Relaxed structures: Sc2ZrAs2S2

Biaxial strain was applied to Sc2ZrAs2S2 in the (010) plane. Positive strain is tensile. Indices refer to the conventional cell of the ordered crystal (Pmmm). On the tetragonal axes of the simpler crystal in which S and As aren't told apart, (010) is of the type {100}. The atoms and the rest of the lattice relaxed, so that the only stress is the imposed one.

Sc2ZrAs2S2 (Pmmm), relaxed in LDA (SIESTA):
{"group": "Pmmm", "cell": {"a": 5.125, "b": 5.238, "c": 5.269}, "sites": [["As", "1d", 0.5, 0, 0.5], ["As", "1f", 0.5, 0.5, 0], ["S", "1a", 0, 0, 0], ["S", "1g", 0, 0.5, 0.5], ["Sc", "1c", 0, 0, 0.5], ["Sc", "1h", 0.5, 0.5, 0.5], ["Zr", "1b", 0.5, 0, 0]]}

Sc2ZrAs2S2 (Pmmm), -3% biaxial strain in the (010) plane, relaxed in PBEsol (Quantum ESPRESSO):
{"group": "Pmmm", "cell": {"a": 5.01, "b": 5.142, "c": 5.313}, "sites": [["As", "1d", 0.5, 0, 0.5], ["As", "1f", 0.5, 0.5, 0], ["S", "1a", 0, 0, 0], ["S", "1g", 0, 0.5, 0.5], ["Sc", "1e", 0, 0.5, 0], ["Sc", "1h", 0.5, 0.5, 0.5], ["Zr", "1b", 0.5, 0, 0]]}

Sc2ZrAs2S2 (Pmmm), -3% biaxial strain in the (010) plane, relaxed in LDA (SIESTA):
{"group": "Pmmm", "cell": {"a": 4.971, "b": 5.111, "c": 5.279}, "sites": [["As", "1d", 0.5, 0, 0.5], ["As", "1f", 0.5, 0.5, 0], ["S", "1a", 0, 0, 0], ["S", "1g", 0, 0.5, 0.5], ["Sc", "1e", 0, 0.5, 0], ["Sc", "1h", 0.5, 0.5, 0.5], ["Zr", "1b", 0.5, 0, 0]]}

Sc2ZrAs2S2 (Pmmm), -1.5% biaxial strain in the (010) plane, relaxed in PBEsol (Quantum ESPRESSO):
{"group": "Pmmm", "cell": {"a": 5.088, "b": 5.222, "c": 5.292}, "sites": [["As", "1d", 0.5, 0, 0.5], ["As", "1f", 0.5, 0.5, 0], ["S", "1a", 0, 0, 0], ["S", "1g", 0, 0.5, 0.5], ["Sc", "1e", 0, 0.5, 0], ["Sc", "1h", 0.5, 0.5, 0.5], ["Zr", "1b", 0.5, 0, 0]]}

Sc2ZrAs2S2 (Pmmm), -1.5% biaxial strain in the (010) plane, relaxed in LDA (SIESTA):
{"group": "Pmmm", "cell": {"a": 5.048, "b": 5.191, "c": 5.258}, "sites": [["As", "1d", 0.5, 0, 0.5], ["As", "1f", 0.5, 0.5, 0], ["S", "1a", 0, 0, 0], ["S", "1g", 0, 0.5, 0.5], ["Sc", "1e", 0, 0.5, 0], ["Sc", "1h", 0.5, 0.5, 0.5], ["Zr", "1b", 0.5, 0, 0]]}

Sc2ZrAs2S2 (Pmmm), +1.5% biaxial strain in the (010) plane, relaxed in PBEsol (Quantum ESPRESSO):
{"group": "Pmmm", "cell": {"a": 5.242, "b": 5.252, "c": 5.381}, "sites": [["As", "1d", 0.5, 0, 0.5], ["As", "1f", 0.5, 0.5, 0], ["S", "1a", 0, 0, 0], ["S", "1g", 0, 0.5, 0.5], ["Sc", "1c", 0, 0, 0.5], ["Sc", "1h", 0.5, 0.5, 0.5], ["Zr", "1b", 0.5, 0, 0]]}

Sc2ZrAs2S2 (Pmmm), +1.5% biaxial strain in the (010) plane, relaxed in LDA (SIESTA):
{"group": "Pmmm", "cell": {"a": 5.202, "b": 5.219, "c": 5.349}, "sites": [["As", "1d", 0.5, 0, 0.5], ["As", "1f", 0.5, 0.5, 0], ["S", "1a", 0, 0, 0], ["S", "1g", 0, 0.5, 0.5], ["Sc", "1c", 0, 0, 0.5], ["Sc", "1h", 0.5, 0.5, 0.5], ["Zr", "1b", 0.5, 0, 0]]}

Sc2ZrAs2S2 (Pmmm), +3% biaxial strain in the (010) plane, relaxed in PBEsol (Quantum ESPRESSO):
{"group": "Pmmm", "cell": {"a": 5.233, "b": 5.32, "c": 5.46}, "sites": [["As", "1f", 0.5, 0.5, 0], ["As", "1g", 0, 0.5, 0.5], ["S", "1a", 0, 0, 0], ["S", "1d", 0.5, 0, 0.5], ["Sc", "1c", 0, 0, 0.5], ["Sc", "1h", 0.5, 0.5, 0.5], ["Zr", "1e", 0, 0.5, 0]]}

Sc2ZrAs2S2 (Pmmm), +3% biaxial strain in the (010) plane, relaxed in LDA (SIESTA):
{"group": "Pmmm", "cell": {"a": 5.2, "b": 5.279, "c": 5.428}, "sites": [["As", "1f", 0.5, 0.5, 0], ["As", "1g", 0, 0.5, 0.5], ["S", "1a", 0, 0, 0], ["S", "1d", 0.5, 0, 0.5], ["Sc", "1c", 0, 0, 0.5], ["Sc", "1h", 0.5, 0.5, 0.5], ["Zr", "1e", 0, 0.5, 0]]}

Sc2ZrAs2S2 (Pmmm), +3% biaxial strain in the (010) plane, other dimensions held, relaxed in PBEsol (Quantum ESPRESSO):
{"group": "Pmmm", "cell": {"a": 5.272, "b": 5.32, "c": 5.46}, "sites": [["As", "1f", 0.5, 0.5, 0], ["As", "1g", 0, 0.5, 0.5], ["S", "1a", 0, 0, 0], ["S", "1d", 0.5, 0, 0.5], ["Sc", "1c", 0, 0, 0.5], ["Sc", "1h", 0.5, 0.5, 0.5], ["Zr", "1e", 0, 0.5, 0]]}

Sc2ZrAs2S2 (Pmmm), +3% biaxial strain in the (010) plane, other dimensions held, relaxed in LDA (SIESTA):
{"group": "Pmmm", "cell": {"a": 5.238, "b": 5.279, "c": 5.428}, "sites": [["As", "1f", 0.5, 0.5, 0], ["As", "1g", 0, 0.5, 0.5], ["S", "1a", 0, 0, 0], ["S", "1d", 0.5, 0, 0.5], ["Sc", "1c", 0, 0, 0.5], ["Sc", "1h", 0.5, 0.5, 0.5], ["Zr", "1e", 0, 0.5, 0]]}
